Relaxed crystal structures

K2Mg5In3 (I4/mmm), relaxed in r2SCAN:
{"group": "I4/mmm", "cell": {"a": 4.721, "c": 25.989}, "sites": [["K", "4e", 0, 0, 0.3002], ["Mg", "2a", 0, 0, 0], ["Mg", "8g", 0, 0.5, 0.0777], ["In", "2b", 0, 0, 0.5], ["In", "4e", 0, 0, 0.1474]]}

Sr4In3 (R-3), relaxed in r2SCAN:
{"group": "R-3", "cell": {"a": 15.541, "c": 7.072}, "sites": [["Sr", "3a", 0, 0, 0], ["Sr", "3b", 0, 0, 0.5], ["Sr", "18f", 0.053, 0.2558, 0.1651], ["In", "18f", 0.046, 0.2188, 0.6707]]}

Sr4In3 (C2/c), relaxed in r2SCAN:
{"group": "C2/c", "cell": {"a": 10.734, "b": 8.25, "c": 12.691, "beta": 103.62}, "sites": [["Sr", "8f", 0.0404, 0.2372, 0.4726], ["Sr", "8f", 0.2074, 0.591, 0.2776], ["In", "8f", 0.2398, 0.9196, 0.4495], ["In", "4e", 0, 0.9356, 0.25]]}
